Sr2Zr3O8 (C2/m)

Sr2Zr3O8 was built from Ba2Sn3O8 (C2/m; itself a constructed crystal) by replacing Ba by Sr, then replacing Sn by Zr.

We optimised the atoms and lattice with plane-wave HSE06 in VASP, keeping the symmetry. We then ran evGW@r2SCAN (VASP) on the result. For comparison we relaxed it with r2SCAN (VASP) and the machine-learned potential MACE-MPA-0.

Computing times, on virtual CPUs of a shared Intel Xeon server
Method | k-points | One run
HSE06 (VASP) | 3×3×3 | 18 min on 16 CPUs
r2SCAN (VASP) | 5×5×5 | 3.4 min on 4 CPUs
G0W0@PBEsol (VASP) | 2×2×3 | 8.4 min on 16 CPUs
evGW@r2SCAN (VASP) | 2×2×3 | 14 min on 16 CPUs
G0W0+BSE (VASP) | 4×4×5 | 26 min on 16 CPUs
MACE-MPA-0 | n/a | under 1 s on 1 CPU
One run is the wall time to compute the 13-atom cell from scratch, at fixed geometry with those k-points, plus any analysis of its bands, orbitals and charges, which differs between methods. Semilocal runs correct the energies, forces and stresses of HSE06 (VASP) for a coarse k-mesh, and a single run's time leaves them out. The time of a method with +BSE in its name includes its semilocal bands and screening, but not the run whose gap it borrows.

The evGW@r2SCAN k-mesh misses a band edge, which was reached by a step of 0.30 eV along the r2SCAN bands. evGW@r2SCAN tends to overestimate gaps. The HSE06 k-mesh is coarse, which can put its gap about 0.05 eV off.

Band gap (eV): HSE06 gives 5.57, r2SCAN gives 4.41, evGW@r2SCAN gives 6.68
Formation energy (eV/atom): HSE06 gives −3.474, r2SCAN gives −3.620, MACE-MPA-0 gives −3.398
Volume per atom (Å³): HSE06 gives 15.38, r2SCAN gives 15.45, MACE-MPA-0 gives 15.94
Bulk modulus (GPa): MACE-MPA-0 gives 98
Harmonic-mean electron mass (m_e): r2SCAN gives 1.295
Harmonic-mean hole mass (m_e): r2SCAN gives 2.26

In HSE06 the gap is indirect. Excitons were added by the Bethe-Salpeter equation (G0W0+BSE, in VASP), on r2SCAN bands moved rigidly to the gap of G0W0@PBEsol. In tests, such excitons' binding energies lay 10 to 90% above those of published calculations. The ions are held still. In a polar crystal their screening weakens the real binding, at times severalfold if it is well under 1 eV. The equation's k-mesh and limited bands can put its refractive index 5% off, or 10% near the absorption edge. Too narrow a borrowed gap puts the excitons too low by as much, and an index too high. In G0W0+BSE, the lowest direct exciton's binding energy is 1.07 eV, the lowest bright exciton's energy is 5.05 eV and the mean refractive index at 589 nm is 1.95. The binding energy counts from the smallest direct gap, and that exciton is dark or weak.

At 0 K, MACE-MPA-0 finds no imaginary vibration at the zone centre.

The crystal is monoclinic, C2/m (No. 12), with a = 11.871 Å, b = 6.568 Å, c = 5.487 Å, β = 110.8°. Its sites are O 4i (0.0958, 0, 0.407), 4i (0.3980, 0, 0.547), 8j (0.3969, 0.284, 0.109); Zr 2a (0, 0, 0), 4h (0, 0.263, 1/2); Sr 4i (0.7197, 0, 0.158). Sr has 6 O at 2.47 to 2.63 Å; Zr has 6 O at 2.04 to 2.22 Å.